Relaxed structures: Cm B4C(010) on P-4m2 CdZnTe2(100) [zincblende (110)]

3 cells of B4C(010) on 4 of CdZnTe2(100), with [101] along [011]; the film is strained by +1.8% and −4.2% in the plane and +0.1% along its normal. The learned potential PET-MAD placed the film on the substrate, for up to three pairs of terminations. DFT then relaxed up to 6 Å on each side of the interface, with the rest of the substrate held and the rest of the film rigid, and the same atoms of each slab alone.

The interface (216 B, 54 C, 20 Cd, 40 Te and 20 Zn atoms), relaxed in r2SCAN+rVV10:
350
Lattice="4.4305 6.3806 0 -13.2915 6.3806 0 0 0 51.84" pbc="T T F"
Te -6.65 4.465 6.795
Te -2.219 4.465 6.795
Te 2.211 4.465 6.795
Te -6.65 10.846 6.795
Cd -8.865 5.92 7.514
Cd -4.434 5.92 7.514
Cd -0.004 5.92 7.514
Cd -8.865 12.3 7.514
Zn -6.648 3.23 9.101
Zn -2.218 3.23 9.101
Zn 2.213 3.23 9.101
Zn -6.648 9.61 9.101
Te -0.003 1.747 9.16
Te -8.864 8.128 9.16
Te -4.434 8.128 9.16
Te -0.003 8.128 9.16
Cd 0 0 11.364
Te -6.646 4.653 11.364
Te -2.215 4.653 11.364
Te 2.215 4.653 11.364
Cd -8.861 6.381 11.364
Cd -4.431 6.381 11.364
Cd 0 6.381 11.364
Te -6.646 11.034 11.364
Te 0 1.727 13.579
Zn -6.646 3.19 13.579
Zn -2.215 3.19 13.579
Zn 2.215 3.19 13.579
Te -8.861 8.108 13.579
Te -4.431 8.108 13.579
Te 0 8.108 13.579
Zn -6.646 9.571 13.579
Cd 0 0 15.795
Te -6.646 4.653 15.795
Te -2.215 4.653 15.795
Te 2.215 4.653 15.795
Cd -8.861 6.381 15.795
Cd -4.431 6.381 15.795
Cd 0 6.381 15.795
Te -6.646 11.034 15.795
Te 0 1.727 18.01
Zn -6.646 3.19 18.01
Zn -2.215 3.19 18.01
Zn 2.215 3.19 18.01
Te -8.861 8.108 18.01
Te -4.431 8.108 18.01
Te 0 8.108 18.01
Zn -6.646 9.571 18.01
Cd 0 0 20.225
Te -6.646 4.653 20.225
Te -2.215 4.653 20.225
Te 2.215 4.653 20.225
Cd -8.861 6.381 20.225
Cd -4.431 6.381 20.225
Cd 0 6.381 20.225
Te -6.646 11.034 20.225
Zn -2.221 3.148 22.394
Te -4.471 8.207 22.36
Zn -2.16 9.495 22.353
Te -0.035 1.698 22.458
Zn 2.203 3.205 22.509
Te -8.894 8.052 22.513
Te 0.049 8.059 22.452
Zn -6.74 9.605 22.467
Te -6.649 4.707 24.431
Te -2.138 4.937 24.457
Cd 4.066 6.172 24.492
Cd -4.486 6.436 24.481
Cd 0.35 6.224 24.617
Cd -8.967 6.269 24.729
Te -6.824 11.059 24.679
Te 2.191 4.23 24.941
Te -4.202 2.063 26.327
Zn -6.411 3.322 26.625
Te -4.47 8.42 26.596
Te -0.119 1.572 26.728
Zn -2.504 4.785 26.988
Te -8.374 7.364 27.332
Zn -6.334 10.361 27.287
B -3.289 2.255 28.322
B -12.159 6.912 28.313
B -1.538 2.319 28.359
B -6.147 4.664 28.359
B -10.375 6.935 28.422
B -7.805 4.412 28.464
Zn 1.912 4.012 28.631
B -11.231 5.392 28.735
B -4.602 7.837 28.716
B -2.514 3.803 28.757
B -7.24 5.972 28.814
B -6.713 3.253 29.01
B 2.102 7.352 29.045
B -11.345 8.293 29.012
B -9.218 9.908 29.419
B -0.305 5.699 29.457
B -8.322 12.181 29.641
B -3.949 3.282 29.682
B -1.043 3.442 29.694
C -5.415 3.972 29.731
C 0.214 4.378 29.716
B -5.599 5.799 29.698
C -9.622 11.268 29.724
B 0.485 1.18 29.817
C -1.02 1.724 29.837
B -8.551 5.274 29.781
C -9.964 5.977 29.785
C -4.383 6.856 29.821
C -0.751 7.003 29.767
B 0.538 7.856 29.765
B -3.849 9.779 29.81
B -9.945 7.729 29.896
C -8.71 8.642 29.853
C -5.041 8.664 29.871
B -2.527 3.941 30.572
B -7.088 6.043 30.619
B -6.864 11.638 30.58
B 2.017 7.417 30.732
B -2.356 9.515 30.72
B -11.4 8.159 30.763
B 1.046 4.554 31.093
B -6.037 4.734 31.15
B 2.821 4.703 31.082
B -3.399 6.744 31.068
B -1.623 6.83 31.052
B -7.794 8.785 31.09
B -6.026 8.816 31.079
B -3.368 2.429 31.158
B -1.595 2.584 31.192
B -7.81 4.465 31.175
B -12.231 6.617 31.182
B -10.49 6.762 31.235
B -2.439 5.326 31.582
B -6.955 10.264 31.587
B 2.018 3.18 31.67
B 1.868 6.048 31.679
B -6.903 7.391 31.654
B -2.531 8.178 31.688
B -0.232 1.375 32.55
C -4.215 2.194 32.535
C -0.736 2.707 32.544
B -4.679 3.527 32.536
B 0.56 3.665 32.538
C -8.637 4.26 32.536
C -5.186 4.859 32.515
B 0.419 5.407 32.537
B 3.316 5.54 32.546
B -3.87 5.799 32.512
C -1.081 5.972 32.53
C -13.078 6.412 32.537
B -1.103 7.659 32.539
B -8.312 7.907 32.546
B -8.422 9.662 32.525
B -5.544 9.768 32.525
C -9.926 10.232 32.534
B -9.092 5.598 32.581
C -9.593 6.924 32.567
B -4.004 7.534 32.556
C -5.509 8.078 32.566
B 2.009 3.158 33.434
B -2.421 5.285 33.434
B 1.875 6.049 33.442
B -6.852 7.411 33.434
B -2.556 8.176 33.442
B -6.986 10.303 33.442
B -3.375 2.402 33.907
B -1.617 2.54 33.895
B -7.806 4.529 33.907
B -6.048 4.667 33.895
B -12.236 6.656 33.907
B -10.478 6.794 33.895
B 1.055 4.528 33.967
B 2.813 4.669 33.979
B -3.375 6.654 33.967
B -1.617 6.795 33.979
B -7.806 8.781 33.967
B -6.048 8.922 33.979
B -2.554 3.921 34.432
B -6.984 6.048 34.432
B 2.007 7.411 34.439
B -11.415 8.175 34.432
B -2.423 9.538 34.439
B -6.854 11.665 34.439
B 0.433 1.15 35.337
C -1.063 1.723 35.336
B -3.997 3.276 35.337
B -1.111 3.418 35.336
C -5.494 3.85 35.336
C 0.217 4.298 35.337
B -8.428 5.403 35.337
B -5.541 5.545 35.336
B -0.223 5.644 35.332
C -9.925 5.977 35.336
C -4.214 6.425 35.337
C -0.746 6.962 35.336
B -9.972 7.672 35.336
B -4.653 7.771 35.332
B 0.553 7.912 35.335
C -8.644 8.552 35.337
C -5.177 9.089 35.336
B -9.084 9.897 35.332
B -3.878 10.039 35.335
C -9.607 11.216 35.336
B -8.308 12.166 35.335
B -2.556 3.922 36.24
B -6.986 6.049 36.24
B 2.009 7.412 36.232
B -11.416 8.176 36.24
B -2.421 9.538 36.232
B -6.852 11.665 36.232
B 1.055 4.529 36.705
B 2.813 4.667 36.694
B -3.375 6.656 36.705
B -1.617 6.794 36.694
B -7.806 8.782 36.705
B -6.048 8.921 36.694
B -3.375 2.401 36.765
B -1.617 2.542 36.777
B -7.806 4.528 36.765
B -6.048 4.669 36.777
B -12.236 6.654 36.765
B -10.478 6.795 36.777
B 2.007 3.157 37.238
B -2.423 5.284 37.238
B 1.877 6.048 37.23
B -6.854 7.411 37.238
B -2.554 8.175 37.23
B -6.984 10.302 37.23
B -0.223 1.39 38.131
C -4.214 2.172 38.135
C -0.746 2.708 38.135
B -4.653 3.517 38.131
B 0.553 3.658 38.134
C -8.644 4.298 38.135
C -5.177 4.835 38.135
B 0.433 5.403 38.135
B 3.32 5.545 38.134
B -9.084 5.644 38.131
B -3.878 5.785 38.134
C -1.064 5.977 38.134
C -13.075 6.425 38.135
C -9.607 6.962 38.135
B -3.997 7.53 38.135
B -1.111 7.672 38.134
B -8.308 7.912 38.134
C -5.494 8.104 38.134
B -8.428 9.657 38.135
B -5.541 9.799 38.134
C -9.925 10.231 38.134
B 2.009 3.158 39.031
B -2.421 5.285 39.031
B 1.875 6.049 39.039
B -6.852 7.411 39.031
B -2.556 8.176 39.039
B -6.986 10.303 39.039
B -3.375 2.402 39.503
B -1.617 2.54 39.492
B -7.806 4.529 39.503
B -6.048 4.667 39.492
B -12.236 6.656 39.503
B -10.478 6.794 39.492
B 1.055 4.528 39.564
B 2.813 4.669 39.576
B -3.375 6.654 39.564
B -1.617 6.795 39.576
B -7.806 8.781 39.564
B -6.048 8.922 39.576
B -2.554 3.921 40.029
B -6.984 6.048 40.029
B 2.007 7.411 40.036
B -11.415 8.175 40.029
B -2.423 9.538 40.036
B -6.854 11.665 40.036
B 0.425 1.151 40.933
C -1.065 1.727 40.924
B -4.006 3.278 40.933
B -1.109 3.406 40.932
C -5.495 3.854 40.924
C 0.214 4.305 40.933
B -8.436 5.405 40.933
B -5.539 5.533 40.932
B -0.259 5.643 40.876
C -9.925 5.981 40.924
C -4.217 6.432 40.933
C -0.753 6.969 40.93
B -9.97 7.659 40.932
B -4.689 7.769 40.876
B 0.553 7.92 40.937
C -8.647 8.559 40.933
C -5.183 9.096 40.93
B -9.12 9.896 40.876
B -3.877 10.047 40.937
C -9.614 11.223 40.93
B -8.308 12.174 40.937
B -2.553 3.908 41.819
B -6.983 6.035 41.819
B 2.006 7.43 41.817
B -11.414 8.162 41.819
B -2.425 9.557 41.817
B -6.855 11.684 41.817
B 1.049 4.524 42.294
B 2.823 4.676 42.28
B -3.381 6.651 42.294
B -1.607 6.803 42.28
B -7.812 8.778 42.294
B -6.038 8.93 42.28
B -3.371 2.409 42.384
B -1.623 2.551 42.391
B -7.802 4.536 42.384
B -6.053 4.678 42.391
B -12.232 6.663 42.384
B -10.483 6.804 42.391
B 2.001 3.147 42.792
B -2.429 5.274 42.792
B 1.875 6.062 42.796
B -6.86 7.401 42.792
B -2.555 8.189 42.796
B -6.986 10.316 42.796
C -0.719 2.687 43.645
C -5.15 4.814 43.645
C -9.58 6.941 43.645
C -4.26 2.244 43.651
C -8.69 4.371 43.651
B 0.39 5.393 43.715
B 3.375 5.601 43.743
C -1.046 6.006 43.697
C -13.121 6.498 43.651
B -4.041 7.52 43.715
B -1.055 7.728 43.743
C -5.477 8.133 43.697
B -8.471 9.646 43.715
B -5.486 9.855 43.743
C -9.907 10.26 43.697
B 0.495 3.612 43.754
B -3.936 5.739 43.754
B -8.366 7.866 43.754
B -0.283 1.402 44.016
B -4.714 3.528 44.016
B -9.145 5.655 44.016
B 2.071 3.282 44.508
B -2.359 5.409 44.508
B 1.831 5.925 44.518
B -6.79 7.536 44.508
B -2.599 8.052 44.518
B -7.03 10.178 44.518
B 1.143 4.552 45.046
B 2.764 4.657 45.047
B -3.288 6.679 45.046
B -1.666 6.784 45.047
B -7.718 8.806 45.046
B -6.097 8.911 45.047

The strained slab of Cm B4C(010) alone (216 B and 54 C atoms), relaxed in r2SCAN+rVV10:
270
Lattice="4.4305 6.3806 0 -13.2915 6.3806 0 0 0 30.24" pbc="T T F"
B -3.279 2.473 6.841
B -7.71 4.6 6.841
B -12.141 6.726 6.84
B -1.679 2.562 6.857
B -6.11 4.689 6.857
B -10.541 6.816 6.857
B -2.374 1.185 7.336
B -6.805 3.312 7.336
B -2.602 3.867 7.341
B -11.236 5.439 7.335
B -7.033 5.994 7.341
B -11.464 8.121 7.341
B -0.285 5.64 7.797
B -4.716 7.767 7.797
B -9.146 9.893 7.797
B -1.048 3.535 8.136
C 0.225 4.35 8.133
B -5.479 5.662 8.136
C -4.205 6.477 8.134
B -9.909 7.789 8.136
B 0.477 7.865 8.103
C -8.636 8.604 8.133
B -3.953 9.991 8.103
B -8.384 12.118 8.103
B 0.392 1.163 8.176
C -1.058 1.759 8.191
B -4.038 3.29 8.176
C -5.489 3.886 8.191
B -8.468 5.417 8.176
C -9.92 6.012 8.191
C -0.737 6.933 8.162
C -5.168 9.06 8.163
C -9.598 11.187 8.162
B 2.01 7.401 9.044
B -2.421 9.527 9.044
B -6.852 11.654 9.044
B -2.582 3.94 9.065
B -7.012 6.067 9.065
B -11.443 8.194 9.065
B 2.808 4.678 9.438
B -1.622 6.805 9.438
B -6.053 8.932 9.438
B 1.048 4.54 9.454
B -3.382 6.666 9.454
B -7.813 8.793 9.454
B -3.392 2.398 9.565
B -1.623 2.575 9.582
B -7.823 4.525 9.565
B -6.053 4.702 9.582
B -12.254 6.652 9.565
B -10.484 6.829 9.582
B 2.009 3.184 10.043
B -2.421 5.311 10.044
B 1.863 6.038 10.034
B -6.852 7.438 10.044
B -2.567 8.165 10.034
B -6.998 10.292 10.034
B -0.244 1.371 10.941
C -4.228 2.159 10.924
C -0.752 2.701 10.927
B -4.674 3.498 10.941
B 0.55 3.662 10.917
C -8.659 4.286 10.924
C -5.182 4.827 10.927
B 0.414 5.404 10.913
B 3.303 5.53 10.917
B -9.105 5.625 10.941
B -3.88 5.789 10.917
C -1.085 5.969 10.926
C -13.089 6.413 10.924
C -9.613 6.954 10.927
B -4.016 7.531 10.913
B -1.128 7.657 10.918
B -8.311 7.916 10.917
C -5.516 8.095 10.926
B -8.447 9.658 10.913
B -5.558 9.784 10.918
C -9.946 10.223 10.926
B 1.997 3.158 11.819
B -2.433 5.285 11.819
B 1.863 6.049 11.827
B -6.864 7.412 11.819
B -2.567 8.176 11.827
B -6.998 10.303 11.827
B -3.387 2.402 12.292
B -1.629 2.54 12.28
B -7.817 4.529 12.292
B -6.059 4.667 12.28
B -12.248 6.656 12.292
B -10.49 6.794 12.28
B 1.043 4.528 12.352
B 2.802 4.669 12.364
B -3.387 6.654 12.352
B -1.629 6.796 12.364
B -7.818 8.781 12.352
B -6.059 8.922 12.364
B -2.566 3.921 12.817
B -6.996 6.048 12.817
B 1.996 7.411 12.824
B -11.427 8.175 12.817
B -2.435 9.538 12.824
B -6.866 11.665 12.824
B 0.422 1.15 13.721
C -1.075 1.723 13.72
B -4.009 3.277 13.721
B -1.122 3.418 13.721
C -5.506 3.85 13.72
C 0.205 4.298 13.721
B -8.44 5.403 13.721
B -5.553 5.545 13.721
B -0.234 5.644 13.717
C -9.936 5.977 13.72
C -4.226 6.425 13.721
C -0.758 6.962 13.721
B -9.983 7.672 13.721
B -4.665 7.771 13.717
B 0.541 7.912 13.72
C -8.656 8.552 13.721
C -5.188 9.089 13.721
B -9.096 9.898 13.717
B -3.89 10.039 13.72
C -9.619 11.216 13.721
B -8.32 12.166 13.72
B -2.567 3.922 14.625
B -6.998 6.049 14.625
B 1.998 7.412 14.617
B -11.428 8.176 14.625
B -2.433 9.539 14.617
B -6.864 11.665 14.617
B 1.044 4.529 15.09
B 2.802 4.667 15.078
B -3.387 6.656 15.09
B -1.629 6.794 15.078
B -7.817 8.783 15.09
B -6.059 8.921 15.078
B -3.387 2.401 15.15
B -1.629 2.542 15.162
B -7.818 4.528 15.15
B -6.059 4.669 15.162
B -12.248 6.654 15.15
B -10.49 6.796 15.162
B 1.996 3.157 15.622
B -2.435 5.284 15.622
B 1.865 6.048 15.615
B -6.866 7.411 15.622
B -2.566 8.175 15.615
B -6.996 10.302 15.615
B -0.234 1.39 16.515
C -4.226 2.172 16.52
C -0.758 2.708 16.52
B -4.665 3.517 16.515
B 0.541 3.658 16.518
C -8.656 4.298 16.52
C -5.188 4.835 16.52
B 0.421 5.403 16.52
B 3.308 5.545 16.519
B -9.096 5.644 16.515
B -3.89 5.785 16.518
C -1.075 5.977 16.519
C -13.086 6.425 16.52
C -9.619 6.962 16.52
B -4.009 7.53 16.52
B -1.122 7.672 16.519
B -8.32 7.912 16.518
C -5.506 8.104 16.519
B -8.44 9.657 16.52
B -5.553 9.799 16.519
C -9.936 10.231 16.519
B 1.997 3.158 17.415
B -2.433 5.285 17.415
B 1.863 6.049 17.423
B -6.864 7.412 17.415
B -2.567 8.176 17.423
B -6.998 10.303 17.423
B -3.387 2.402 17.888
B -1.629 2.54 17.877
B -7.817 4.529 17.888
B 1.043 4.528 17.948
B -6.059 4.667 17.877
B -12.248 6.656 17.888
B -3.387 6.654 17.948
B -10.49 6.794 17.877
B -7.818 8.781 17.948
B 2.802 4.669 17.96
B -1.629 6.796 17.96
B -6.059 8.922 17.96
B -2.566 3.921 18.414
B -6.996 6.048 18.414
B 1.996 7.411 18.421
B -11.427 8.175 18.414
B -2.435 9.538 18.421
B -6.866 11.665 18.421
B 0.413 1.151 19.318
C -1.076 1.727 19.308
B -4.018 3.278 19.318
B -1.12 3.406 19.317
C -5.507 3.854 19.308
C 0.202 4.306 19.318
B -8.448 5.405 19.318
B -5.551 5.533 19.317
B -0.271 5.643 19.261
C -9.937 5.981 19.308
C -4.229 6.432 19.318
C -0.765 6.969 19.315
B -9.981 7.66 19.317
B -4.701 7.77 19.261
B 0.541 7.92 19.321
C -8.659 8.559 19.318
C -5.195 9.096 19.315
B -9.132 9.896 19.261
B -3.889 10.047 19.321
C -9.626 11.223 19.315
B -8.32 12.174 19.321
B -2.565 3.908 20.204
B -6.995 6.035 20.204
B 1.994 7.431 20.202
B -11.426 8.162 20.204
B -2.436 9.557 20.202
B -6.867 11.684 20.202
B 1.038 4.525 20.679
B 2.812 4.676 20.665
B -3.393 6.652 20.679
B -1.619 6.803 20.665
B -7.823 8.778 20.679
B -6.049 8.93 20.665
B -3.383 2.409 20.768
B -1.634 2.551 20.776
B -7.813 4.536 20.768
B -6.065 4.678 20.776
B -12.244 6.663 20.768
B -10.495 6.804 20.776
B 1.989 3.147 21.177
B -2.441 5.274 21.177
B 1.864 6.062 21.181
B -6.872 7.401 21.177
B -2.567 8.189 21.181
B -6.997 10.316 21.181
C -4.271 2.245 22.035
C -0.731 2.687 22.029
C -8.702 4.371 22.035
C -5.162 4.814 22.029
C -13.133 6.498 22.035
C -9.592 6.941 22.029
B 0.483 3.612 22.139
B 0.378 5.393 22.1
B 3.364 5.601 22.128
B -3.947 5.739 22.139
C -1.058 6.006 22.081
B -4.053 7.52 22.1
B -1.067 7.728 22.128
B -8.378 7.866 22.139
C -5.488 8.133 22.081
B -8.483 9.647 22.1
B -5.497 9.855 22.128
C -9.919 10.26 22.081
B -0.295 1.402 22.401
B -4.726 3.529 22.401
B -9.156 5.655 22.401
B 2.06 3.282 22.893
B -2.371 5.409 22.893
B 1.82 5.925 22.903
B -6.801 7.536 22.893
B -2.611 8.052 22.903
B -7.041 10.179 22.903
B 1.131 4.552 23.431
B 2.752 4.657 23.432
B -3.3 6.679 23.431
B -1.678 6.784 23.432
B -7.73 8.806 23.431
B -6.109 8.911 23.432

The interface (216 B, 54 C, 20 Cd, 40 Te and 20 Zn atoms), relaxed in r2SCAN+rVV10:
350
Lattice="4.4305 6.3806 0 -13.2915 6.3806 0 0 0 51.2" pbc="T T F"
Te -0.002 1.645 6.526
Te -8.863 8.025 6.526
Te -4.432 8.025 6.526
Te -0.002 8.025 6.526
Zn -2.219 2.778 7.315
Zn -11.079 9.159 7.315
Zn -6.649 9.159 7.315
Zn -2.219 9.159 7.315
Cd 0.002 0.088 8.87
Cd -8.86 6.468 8.87
Cd -4.429 6.468 8.87
Cd 0.001 6.468 8.87
Te -6.646 4.718 9.039
Te -2.216 4.718 9.039
Te 2.215 4.718 9.039
Te -6.646 11.098 9.039
Te 0 1.727 11.194
Zn -6.646 3.19 11.194
Zn -2.215 3.19 11.194
Zn 2.215 3.19 11.194
Te -8.861 8.108 11.194
Te -4.431 8.108 11.194
Te 0 8.108 11.194
Zn -6.646 9.571 11.194
Cd 0 0 13.41
Te -6.646 4.653 13.41
Te -2.215 4.653 13.41
Te 2.215 4.653 13.41
Cd -8.861 6.381 13.41
Cd -4.431 6.381 13.41
Cd 0 6.381 13.41
Te -6.646 11.034 13.41
Te 0 1.727 15.625
Zn -6.646 3.19 15.625
Zn -2.215 3.19 15.625
Zn 2.215 3.19 15.625
Te -8.861 8.108 15.625
Te -4.431 8.108 15.625
Te 0 8.108 15.625
Zn -6.646 9.571 15.625
Cd 0 0 17.84
Te -6.646 4.653 17.84
Te -2.215 4.653 17.84
Te 2.215 4.653 17.84
Cd -8.861 6.381 17.84
Cd -4.431 6.381 17.84
Cd 0 6.381 17.84
Te -6.646 11.034 17.84
Te 0 1.727 20.055
Zn -6.646 3.19 20.055
Zn -2.215 3.19 20.055
Zn 2.215 3.19 20.055
Te -8.861 8.108 20.055
Te -4.431 8.108 20.055
Te 0 8.108 20.055
Zn -6.646 9.571 20.055
Cd -4.344 6.195 22.094
Te -2.069 4.633 22.221
Te -6.687 4.708 22.201
Te 2.195 4.663 22.245
Te -6.701 11.056 22.294
Cd -0.045 0.069 22.396
Cd -8.938 6.465 22.372
Cd 0.055 6.511 22.375
Te -4.391 8.136 24.117
Zn -2.034 9.395 24.197
Zn -6.739 9.345 24.33
Zn -2.088 3.119 24.423
Zn 2.028 3.103 24.363
Te -9.006 8.056 24.698
Te 0.159 8.111 24.686
Te -0.004 1.567 24.846
Te -1.918 5.347 25.918
Te -6.872 4.854 26.24
Cd -4.468 6.334 26.177
Te 2.221 4.96 26.325
Te -6.166 10.564 26.736
Cd -8.901 6.725 27.57
Cd -0.204 1.199 27.827
Cd -4.61 3.049 27.822
B -0.964 5.669 27.897
B 0.784 5.735 27.946
B -9.833 10.296 27.931
B -3.84 8.048 28.003
B -8.048 10.307 28.01
B -5.451 7.858 28.086
B -0.214 7.21 28.396
B -4.889 9.405 28.392
B -8.903 8.822 28.453
B -0.01 4.373 28.627
B -6.821 4.807 28.563
B -4.468 6.654 28.588
B -9.009 11.701 28.596
B -2.328 2.726 29.106
B -11.284 7.012 29.107
C -1.544 6.596 29.306
B 1.276 6.812 29.313
B -3.013 7.243 29.33
B -3.184 9.084 29.275
B -10.409 9.236 29.302
C -1.916 1.398 29.403
C -6.35 3.645 29.37
C -2.866 4.022 29.361
C 2.914 4.554 29.427
B -1.561 4.866 29.355
B 1.402 5.071 29.44
C -7.279 6.009 29.357
B -6.005 6.923 29.409
C -11.709 8.366 29.361
C -6.085 8.704 29.407
B -7.525 9.36 29.412
C -10.797 5.733 29.477
B -7.575 11.141 29.461
B -0.219 7.305 30.198
B -4.704 9.479 30.206
B -0.086 4.42 30.33
B -4.502 6.535 30.307
B -8.959 8.707 30.257
B -9.055 11.589 30.336
B -1.027 1.552 30.708
B 0.748 1.725 30.707
B -5.487 3.72 30.695
B -3.696 3.822 30.698
B -9.885 5.831 30.713
B -8.12 5.915 30.693
B -3.695 8.129 30.746
B -1.027 5.798 30.79
B 0.739 5.963 30.798
B -5.464 7.923 30.794
B -9.874 10.073 30.822
B -8.123 10.214 30.837
B -4.53 2.314 31.217
B -9.065 7.321 31.247
B -0.068 0.201 31.281
B -0.234 3.058 31.291
B -8.966 4.44 31.252
B -4.641 5.185 31.282
B -3.073 2.946 32.14
B -7.496 5.075 32.147
B -7.624 6.823 32.143
B -11.918 7.217 32.15
C -2.873 8.333 32.128
B -1.526 9.199 32.141
C -1.569 2.384 32.162
B 1.234 2.58 32.158
C -6 4.511 32.163
B -3.193 4.694 32.153
B 2.02 4.866 32.17
C -1.901 5.668 32.15
C 1.572 6.205 32.158
C -10.415 6.652 32.163
B -2.404 6.996 32.158
B 2.909 7.074 32.159
C -6.32 7.779 32.153
B -6.83 9.106 32.185
C -10.763 9.919 32.161
C -7.274 10.442 32.184
B -5.955 11.332 32.163
B -0.083 0.178 33.059
B -4.513 2.305 33.059
B -0.217 3.07 33.05
B -8.944 4.432 33.059
B -4.647 5.196 33.05
B -9.078 7.323 33.05
B -1.021 5.814 33.512
B 0.737 5.952 33.523
B -5.452 7.941 33.512
B -3.693 8.079 33.523
B -9.882 10.068 33.512
B -8.124 10.206 33.523
B -1.021 1.559 33.596
B 0.737 1.7 33.584
B -5.452 3.686 33.596
B -3.693 3.827 33.584
B -9.882 5.812 33.596
B -8.124 5.954 33.584
B -0.084 4.433 34.049
B -4.515 6.56 34.049
B -8.945 8.687 34.049
B -0.215 7.324 34.056
B -4.645 9.451 34.056
B -9.076 11.578 34.056
B -2.415 2.711 34.949
B -6.846 4.837 34.949
B -11.276 6.964 34.949
C -1.892 1.392 34.953
C -6.322 3.519 34.953
C -2.855 4.056 34.953
C 2.856 4.504 34.952
B -1.528 4.936 34.953
B 1.359 5.078 34.953
C -10.753 5.646 34.953
C -7.285 6.183 34.953
C -1.575 6.631 34.952
B 1.24 6.823 34.952
B -5.958 7.063 34.953
B -3.071 7.205 34.953
C -11.716 8.31 34.953
C -6.005 8.758 34.952
B -3.191 8.95 34.952
B -10.389 9.19 34.953
B -7.502 9.332 34.953
B -7.621 11.077 34.952
B -0.217 7.323 35.849
B -4.647 9.45 35.849
B -9.078 11.577 35.849
B -0.083 4.432 35.857
B -4.513 6.559 35.857
B -8.944 8.686 35.857
B -1.021 1.56 36.31
B 0.737 1.699 36.322
B -5.452 3.687 36.31
B -3.694 3.825 36.322
B -9.882 5.814 36.31
B -8.124 5.952 36.322
B -1.021 5.812 36.394
B 0.737 5.954 36.382
B -5.452 7.939 36.394
B -3.693 8.08 36.382
B -9.882 10.066 36.394
B -8.124 10.207 36.382
B -0.084 0.179 36.847
B -4.515 2.306 36.847
B -8.945 4.433 36.847
B -0.215 3.07 36.854
B -4.645 5.197 36.854
B -9.076 7.324 36.854
B 2.015 4.837 37.747
B -2.415 6.964 37.747
B -6.846 9.091 37.747
C -1.575 2.377 37.751
B 1.24 2.569 37.75
B -3.071 2.951 37.751
C -6.005 4.504 37.751
B -3.191 4.696 37.75
B -7.502 5.078 37.751
C -1.892 5.646 37.751
C 1.576 6.183 37.751
C -10.436 6.631 37.751
B -7.621 6.823 37.75
B 2.903 7.063 37.751
B -11.932 7.205 37.751
C -6.322 7.773 37.751
C -2.855 8.31 37.751
B -1.527 9.19 37.751
C -10.753 9.9 37.751
C -7.285 10.436 37.751
B -5.958 11.316 37.751
B -0.217 3.07 38.647
B -4.647 5.196 38.647
B -9.078 7.323 38.647
B -0.083 0.178 38.655
B -4.513 2.305 38.655
B -8.944 4.432 38.655
B -1.021 5.814 39.108
B 0.737 5.952 39.12
B -5.452 7.941 39.108
B -3.693 8.079 39.12
B -9.882 10.068 39.108
B -8.124 10.206 39.12
B -1.021 1.559 39.192
B 0.737 1.7 39.18
B -5.452 3.686 39.192
B -3.693 3.827 39.18
B -9.882 5.812 39.192
B -8.124 5.954 39.18
B -0.084 4.433 39.645
B -4.515 6.56 39.645
B -8.945 8.687 39.645
B -0.215 7.324 39.652
B -4.645 9.451 39.652
B -9.076 11.578 39.652
C -1.885 1.385 40.547
B -2.379 2.712 40.493
C -6.316 3.512 40.547
C -2.852 4.049 40.55
C 2.857 4.5 40.54
B -6.81 4.838 40.493
B -1.53 4.949 40.549
B 1.368 5.076 40.55
C -10.746 5.639 40.547
C -7.282 6.176 40.55
C -1.574 6.627 40.54
B -11.24 6.965 40.493
B -5.96 7.075 40.549
B -3.063 7.203 40.55
C -11.713 8.303 40.55
C -6.004 8.754 40.54
B -10.39 9.202 40.549
B -7.493 9.33 40.55
B 1.239 6.815 40.553
B -3.191 8.942 40.553
B -7.622 11.068 40.553
B -0.085 4.446 41.435
B -4.516 6.573 41.435
B -0.214 7.304 41.433
B -8.946 8.7 41.435
B -4.644 9.431 41.433
B -9.075 11.558 41.433
B -1.031 1.552 41.897
B 0.743 1.703 41.911
B -5.462 3.678 41.897
B -3.688 3.83 41.911
B -9.892 5.805 41.897
B -8.118 5.957 41.911
B -1.016 5.804 42.008
B 0.733 5.945 42
B -5.446 7.931 42.008
B -3.698 8.072 42
B -9.877 10.057 42.008
B -8.128 10.199 42
B -0.083 0.166 42.413
B -4.514 2.292 42.413
B -0.209 3.08 42.409
B -8.944 4.419 42.413
B -4.639 5.207 42.409
B -9.07 7.334 42.409
C -1.592 2.348 43.313
B -3.028 2.961 43.332
C -6.023 4.475 43.313
B -7.458 5.088 43.332
C -1.919 5.667 43.261
C 1.622 6.11 43.267
C -10.453 6.602 43.313
B -11.889 7.215 43.332
C -6.349 7.794 43.261
C -2.809 8.237 43.267
C -10.78 9.921 43.261
C -7.239 10.364 43.267
B 1.298 2.615 43.371
B -3.133 4.742 43.371
B -7.563 6.869 43.371
B 2.847 7.007 43.36
B -1.583 9.134 43.36
B -6.013 11.261 43.36
B 2.076 4.826 43.633
B -2.355 6.953 43.633
B -6.785 9.079 43.633
B -0.039 0.303 44.135
B -4.469 2.429 44.135
B -0.279 2.945 44.125
B -8.9 4.556 44.135
B -4.71 5.072 44.125
B -9.14 7.199 44.125
B -0.972 1.57 44.664
B 0.65 1.675 44.663
B -5.402 3.697 44.664
B -3.781 3.802 44.663
B -9.833 5.824 44.664
B -8.211 5.929 44.663
